Relaxed structures: amorphous Si43Ta37La20 oxynitride with 40% N

A learned potential made each cell by melting and quenching, and set its density. DFT then relaxed only the atoms.

A cell of the glass (La6N21O31Si13Ta11), relaxed in r2SCAN:
82
Lattice="10.4734 0 0 0 10.4734 0 0 0 10.4734" pbc="T T T"
Si 5.964 4.825 0.242
Ta 10.459 0.455 0.421
O 3.25 3.407 0.389
O 9.739 6.442 0.405
N 6.208 3.087 0.472
O 0.372 9.098 0.918
O 1.799 5.44 1.298
Ta 1.358 7.396 1.385
N 10.214 1.836 1.742
La 9.869 4.304 1.689
N 5.264 5.264 1.778
Ta 8.814 7.951 1.802
La 4.065 10.209 1.803
O 2.067 0.75 1.879
Ta 3.247 4.315 2.086
O 6.475 0.922 2.421
Ta 6.145 2.8 2.442
N 7.522 6.823 2.462
N 2.749 7.899 2.535
Si 1.154 1.801 2.689
O 4.248 2.711 2.698
O 8.487 9.627 2.692
N 10.443 7.223 2.846
O 7.812 3.766 2.879
N 1.584 3.492 2.97
N 5.804 8.866 3.068
Ta 5.808 6.659 3.251
Si 7.025 10.038 3.265
O 3.632 5.599 3.598
Si 3.072 7.083 4.076
O 3.836 0.212 4.167
N 1.041 1.62 4.43
O 6.088 3.092 4.481
O 9.79 3.953 4.469
Si 0.281 7.675 4.491
Si 0.88 3.413 4.599
O 0.686 9.274 4.604
O 6.546 5.626 4.667
Ta 7.749 4.016 4.869
N 4.452 7.659 4.907
N 6.877 10.42 4.93
N 1.665 6.816 5.018
Ta 4.978 9.547 5.051
Si 0.486 0.255 5.294
O 9.395 0.358 5.528
O 9.498 7.297 5.49
N 1.859 4.035 5.818
La 3.506 2.098 5.939
Si 7.921 0.796 5.98
O 7.991 2.451 6.023
Si 1.741 5.678 6.332
O 8.214 5.111 6.506
N 4.628 0.016 6.747
O 1.35 0.447 6.693
Si 9.269 6.355 6.826
O 0.262 5.717 7.153
O 7.835 0.46 7.564
N 2.817 6.142 7.563
La 5.905 6.278 7.911
O 5.929 2.767 8.13
O 10.232 9.341 8.105
Si 1.203 10.105 8.139
O 3.187 2.775 8.218
N 8.586 7.161 8.152
O 6.436 8.889 8.283
N 2.586 9.143 8.29
Ta 4.625 9.704 8.47
Si 2.804 7.478 8.616
Ta 8.352 9.346 8.757
La 8.162 2.618 8.925
O 4.401 7.708 9.061
La 1.725 4.492 9.252
O 1.134 0.74 9.361
Ta 4.633 2.559 9.434
O 4.832 4.852 9.498
N 4.622 0.608 9.82
O 10.061 3.682 9.828
Si 8.464 6.699 9.806
N 7.29 5.493 9.905
O 1.901 7.095 9.919
N 8.8 0.389 9.998
N 8.106 8.278 10.441

A cell of the glass (La6N21O31Si13Ta11), relaxed in r2SCAN:
82
Lattice="10.4734 0 0 0 10.4734 0 0 0 10.4734" pbc="T T T"
O 2.862 5.178 0.507
La 8.143 5.436 0.524
O 5.022 8.412 0.605
N 10.14 0.282 0.889
O 4.645 3.037 0.912
N 0.116 5.802 1.081
La 2.411 1.504 1.235
Ta 4.592 4.855 1.261
O 7.721 1.657 1.808
Si 4.583 9.208 1.984
O 2.967 9.578 1.964
N 5.635 0.053 2.243
O 6.45 4.855 2.246
Ta 9.507 1.087 2.484
O 10.078 2.911 2.64
Ta 0.076 6.263 2.904
O 2.041 7.061 2.85
N 2.231 2.999 3.043
O 8.672 5.535 3.104
N 10.091 8.106 3.217
Ta 1.338 9.004 3.169
N 4.047 5.396 3.334
O 4.803 8.151 3.253
N 0.813 0.477 3.421
Ta 6.572 1.312 3.403
O 4.97 2.375 3.723
Si 0.735 3.385 3.729
Si 7.295 4.749 3.655
N 8.417 0.325 4.018
O 7.375 3.185 4.032
Ta 3.68 3.649 4.047
N 0.787 4.966 4.327
Ta 3.373 7.177 4.334
La 7.109 8.348 4.338
O 6.742 5.76 4.84
N 2.202 8.713 4.796
Si 1.06 0.979 5.032
O 6.069 0.249 5.051
O 0.49 2.521 5.131
O 2.622 1.023 5.497
Si 8.789 0.155 5.733
O 5.079 7.947 5.92
O 10.457 0.144 5.99
N 3.193 3.629 5.955
N 2.84 6.374 6.088
Ta 1.583 4.972 6.229
N 8.243 9.077 6.293
Si 6.244 0.816 6.583
Si 3.325 2.042 6.607
N 7.903 1.388 6.655
O 10.398 6.126 6.714
O 4.957 1.826 6.831
La 5.655 5.743 6.939
O 8.718 4.009 7.129
La 1.221 8.28 7.225
Si 4.861 8.829 7.383
Si 9.2 5.501 7.635
O 7.91 6.531 7.6
N 3.335 9.421 7.671
N 6.084 10.009 7.684
Si 8.517 2.513 7.852
N 2.464 1.72 8.034
N 1.318 4.231 8.03
Ta 7.688 8.683 8.149
N 5.63 7.668 8.399
N 10.024 1.845 8.5
Si 1.123 2.662 8.641
O 9.688 8.785 8.579
Si 2.885 0.164 8.73
O 7.403 2.723 9.023
O 1.622 6.824 9.078
O 9.645 5.313 9.188
O 1.373 10.187 9.25
O 7.984 10.287 9.393
Ta 9.923 0.062 9.494
O 3.85 0.525 9.989
Ta 1.22 5.302 9.955
Si 5.828 7.383 10.075
O 1.297 2.999 10.245
O 7.462 7.65 10.177
La 6.144 1.182 10.296
N 5.606 5.74 10.374

A cell of the glass (La6N21O31Si13Ta11), relaxed in r2SCAN:
82
Lattice="10.4734 0 0 0 10.4734 0 0 0 10.4734" pbc="T T T"
Ta 1.033 5.33 0.2
O 5.238 2.259 0.307
Ta 1.28 1.696 0.592
Si 7.565 9.104 0.58
Ta 6.417 6.682 0.751
O 7.106 4.801 0.93
N 8.191 7.514 0.969
Ta 1.963 8.523 1.038
N 5.885 8.796 1.041
O 1.046 3.609 1.162
O 3.743 4.219 1.181
N 2.502 6.567 1.206
O 8.493 10.19 1.281
Si 9.813 7.203 1.364
O 1.045 10.452 1.418
Si 4.367 2.759 1.578
O 3.026 1.867 1.912
N 10.21 5.633 1.985
Si 3.593 5.616 2.1
N 5.284 5.977 2.261
N 0.124 8.38 2.311
N 3.283 9.065 2.327
Si 4.968 9.173 2.436
O 5.188 0.3 2.828
N 0.066 1.791 2.783
Ta 10.162 3.729 2.762
Ta 6.594 4.506 2.82
Ta 9.785 10.407 2.832
O 8.321 3.596 2.927
N 5.417 3.004 3.013
O 7.937 0.495 3.631
O 2.992 5.323 3.592
O 5.703 8.333 3.626
La 2.382 0.686 3.862
Ta 6.332 1.126 4.192
La 0.846 6.895 4.213
O 0.236 4.296 4.494
N 10.355 9.98 4.619
O 6.757 5.159 4.663
O 2.074 2.66 5.189
O 9.128 6.399 5.189
Si 5.611 8.546 5.207
O 4.301 1.618 5.334
La 4.115 4.035 5.254
O 6.947 2.326 5.625
N 5.828 10.207 5.555
Si 7.612 6.168 5.684
O 4.046 8.228 5.659
Si 1.092 3.757 5.817
N 6.636 7.518 6.027
N 1.912 5.114 6.411
O 0.766 8.045 6.381
Si 4.735 0.64 6.604
Ta 10.012 9.509 6.582
O 0.086 3.155 6.956
N 8.648 0.644 7.055
Si 7.27 1.668 7.121
O 7.715 5.71 7.291
Si 3.809 8.481 7.268
N 3.388 10.2 7.368
O 4.351 4.728 7.544
N 8.86 8.249 7.603
Si 2.928 5.518 7.736
La 10.14 6.25 7.666
N 0.627 0.199 7.787
N 5.708 1.378 7.797
O 3.082 7.149 7.789
Ta 7.033 7.725 8.029
O 5.268 8.654 7.997
Ta 9.872 1.77 8.098
O 7.983 2.764 8.171
Si 2.133 10.466 8.639
La 6.157 3.979 9.119
O 2.236 5.175 9.161
N 6.205 6.449 9.384
O 7.266 9.305 9.459
N 2.392 1.406 9.592
O 10.101 4.894 9.555
La 4.912 0.024 9.8
N 2.508 9.221 9.77
O 10.12 1.787 9.996
O 0.297 7.242 10.437

A cell of the glass (La6N21O31Si13Ta11), relaxed in r2SCAN:
82
Lattice="10.4734 0 0 0 10.4734 0 0 0 10.4734" pbc="T T T"
Ta 9.714 3.099 0.215
Si 4.217 8.069 0.197
Si 3.584 5.26 0.274
O 1.394 0.169 0.495
Ta 8.065 0.482 0.538
N 1.173 2.919 0.484
N 4.696 6.512 0.549
O 3.888 1.41 0.707
O 4.511 4.014 0.863
O 6.29 0.413 1.303
O 2.226 5.292 1.264
O 8.335 2.432 1.388
O 4.247 8.823 1.631
N 9.095 9.942 1.597
Si 1.262 4.065 1.71
Si 4.991 1.181 1.895
O 10.14 4.406 1.869
O 6.631 4.934 2.16
La 2.026 9.37 2.305
Si 5.238 4.082 2.352
O 5.646 2.521 2.564
O 7.631 7.86 2.748
O 10.38 7.963 2.893
Si 8.894 8.838 2.867
O 4.101 0.578 3.137
O 1.673 3.329 3.134
La 5.471 7.288 3.11
La 8.404 3.924 3.48
N 4.396 4.734 3.639
O 1.075 0.594 3.862
N 1.915 6.235 4.015
Si 0.349 6.913 4.15
Si 1.047 2.189 4.296
N 9.59 5.818 4.417
N 3.499 8.819 4.384
N 8.891 9.732 4.365
O 6.014 9.889 4.489
Si 4.41 10.222 4.549
Ta 2.792 4.622 4.636
O 9.976 2.546 4.671
N 0.794 8.056 5.424
N 2.115 2.829 5.457
Ta 0.071 9.837 5.472
O 5.15 7.084 5.592
Ta 2.88 7.5 5.681
Ta 7.495 10.205 5.761
O 4.037 0.636 5.866
O 7.462 5.216 5.911
Si 9.035 5.771 5.99
N 7.296 1.606 6.178
O 1.026 0.737 6.437
N 3.047 5.455 6.405
O 8.647 7.254 6.595
Ta 6.473 6.721 6.873
N 9.243 10.006 6.94
Ta 2.79 1.706 6.98
O 9.981 4.874 6.961
N 6.647 8.979 7.125
La 9.816 2.349 7.248
N 4.248 3.085 7.394
N 2.728 8.139 7.414
Ta 6.079 2.301 7.539
Si 3.957 4.802 7.751
N 5.479 5.549 7.941
Ta 8.708 8.549 8.259
O 1.56 2.455 8.373
La 1.066 6.099 8.411
N 2.858 0.297 8.538
O 5.731 0.769 8.511
Si 6.159 9.654 8.649
O 7.124 3.233 8.677
O 7.477 7.014 8.731
Si 3.172 9.109 8.705
O 10.242 7.931 9.007
N 3.044 5.032 9.174
N 4.818 8.871 9.287
N 7.64 9.663 9.526
O 9.343 1.527 9.659
O 9.357 4.556 9.652
La 6.825 5.287 10.005
Ta 2.303 1.427 10.091
O 2.629 8.28 10.111

A cell of the glass (La5N20O31Si13Ta11), relaxed in r2SCAN:
80
Lattice="10.3625 0 0 0 10.3625 0 0 0 10.3625" pbc="T T T"
O 3.28 0.195 0.161
Si 6.958 10.034 0.206
Si 7.628 4.549 0.41
O 0.247 1.626 0.475
O 1.975 6.284 0.542
Ta 6.011 7.157 0.517
O 1.824 3.601 0.801
O 8.143 0.53 0.894
N 4.655 2.287 1.028
O 8.899 5.418 1.015
O 5.64 10.105 1.222
La 2.461 8.504 1.285
Si 4.346 0.729 1.392
Si 2.474 4.967 1.396
Si 9.605 0.857 1.505
O 4.127 4.824 1.483
N 6.861 3.708 1.791
N 0.101 9.835 1.915
Si 5.102 3.567 1.996
O 4.53 7.586 2.12
N 7.045 6.858 2.41
Si 8.582 6.105 2.506
O 9.197 2.164 2.61
O 3.462 0.171 2.703
O 9.779 7.206 2.721
O 1.94 5.107 2.943
Si 7.874 3.18 3.092
Si 10.299 8.728 3.14
O 4.822 3.406 3.613
N 8.666 4.697 3.607
Ta 5.651 7.482 3.648
O 1.547 8.439 3.588
La 0.539 3.568 3.979
O 5.093 9.177 4.337
N 7.144 2.313 4.403
O 9.373 9.244 4.357
N 4.744 6.239 4.723
Ta 3.383 10.086 4.716
La 2.234 6.594 4.877
O 0.121 5.714 5.189
Ta 5.297 2.728 5.344
N 4.136 1.249 5.389
N 7.818 7.221 5.355
O 1.531 0.425 5.529
Ta 8.646 5.502 5.672
O 1.926 3.917 5.822
O 6.758 4.749 5.849
Si 7.932 2.016 5.902
Ta 8.537 8.882 6.031
O 8.975 0.714 6.065
Si 5.373 5.539 6.127
O 3.209 8.582 6.06
N 8.952 3.364 6.189
N 4.536 4.129 6.729
N 6.463 1.754 6.879
O 6.952 9.454 6.948
Ta 0.394 0.384 7.034
O 5.386 6.738 7.256
N 10.055 8.92 7.256
Ta 2.621 4.348 7.449
N 2.605 6.291 7.542
O 9.182 5.661 7.581
Si 6.079 0.221 7.703
Ta 3.947 7.787 7.857
N 4.512 9.914 8.027
Ta 9.387 3.653 8.101
N 10.218 1.881 8.208
O 1.966 0.787 8.381
N 0.876 4.258 8.687
O 3.17 3.015 8.816
La 0.512 6.795 8.836
Si 3.13 10.167 8.931
O 2.319 8.716 8.965
La 5.645 3.139 9.084
O 6.587 0.621 9.233
N 8.087 3.539 9.475
Ta 1.362 2.508 9.574
O 4.444 7.565 9.709
N 6.367 5.459 10.113
N 7.21 8.422 10.198

A cell of the glass (La6N21O31Si13Ta11), relaxed in r2SCAN:
82
Lattice="10.4734 0 0 0 10.4734 0 0 0 10.4734" pbc="T T T"
O 9.774 5.992 0.026
O 0.59 0.383 0.114
Si 4.351 8.617 0.051
Ta 8.852 7.83 0.165
N 0.24 3.115 0.289
O 8.017 9.789 0.272
N 7.092 6.814 0.531
Ta 9.282 4.341 0.697
N 7.186 3.954 0.869
La 1.432 7.006 1.13
O 3.666 2.851 1.187
Ta 1.947 3.589 1.383
Ta 10.361 1.24 1.717
N 4.675 8.302 1.687
O 8.489 1.906 1.845
N 9.591 7.952 1.826
O 5.916 1.825 2.128
Si 7.169 2.877 2.156
Ta 5.932 6.933 2.157
O 3.603 0.557 2.411
Si 4.272 1.985 2.464
O 9.752 4.613 2.5
N 1.113 2.358 2.65
N 2.046 4.998 2.734
N 4.965 5.444 2.855
La 7.313 10.23 2.858
N 9.875 10.333 2.936
O 1.282 8.294 3.244
Si 10.188 8.696 3.241
N 6.818 7.814 3.566
O 7.377 3.284 3.733
O 4.085 2.867 3.819
La 3.415 9.282 3.751
Ta 0.539 4.324 4.141
Ta 3.675 4.98 4.106
O 5.518 0.048 4.317
O 9.309 8.045 4.51
O 0.209 5.84 5.034
N 3.238 6.699 5.038
Si 7.736 7.81 4.957
O 8.198 1.127 5.136
Si 8.128 2.781 5.11
O 9.681 3.24 5.096
O 2.077 3.855 5.164
O 2.217 0.32 5.421
O 4.866 4.459 5.806
O 7.708 6.387 5.844
N 7.349 9.259 5.865
Si 5.754 10.053 5.858
O 4.509 9.015 6.089
La 3.424 2.214 6.258
Si 8.586 10.434 6.319
N 10.12 9.849 6.374
N 7.308 3.266 6.547
Si 1.28 10.108 6.552
Ta 6.351 5.227 6.683
Ta 3.52 7.406 6.725
N 5.566 0.874 6.939
O 5.349 6.759 7.043
La 10.429 7.108 6.999
N 1.913 8.637 7.248
Si 6.794 1.887 7.501
O 1.471 0.635 7.915
N 8.083 0.719 7.855
O 2.758 6.045 7.878
O 0.429 4.967 8.128
O 2.383 3.323 8.178
La 10.439 2.575 8.377
Si 1.986 4.837 8.628
N 6.475 5.206 8.731
N 7.349 8.081 8.736
O 6.29 2.498 8.97
Ta 7.046 9.867 9.133
O 8.598 3.675 9.304
Ta 1.326 9.545 9.283
Si 6.357 6.792 9.432
N 10.425 8.268 9.438
Si 6.999 3.819 9.628
O 4.808 7.301 9.612
O 5.288 9.835 9.857
O 2.149 5.019 10.276
N 2.681 8.759 10.303
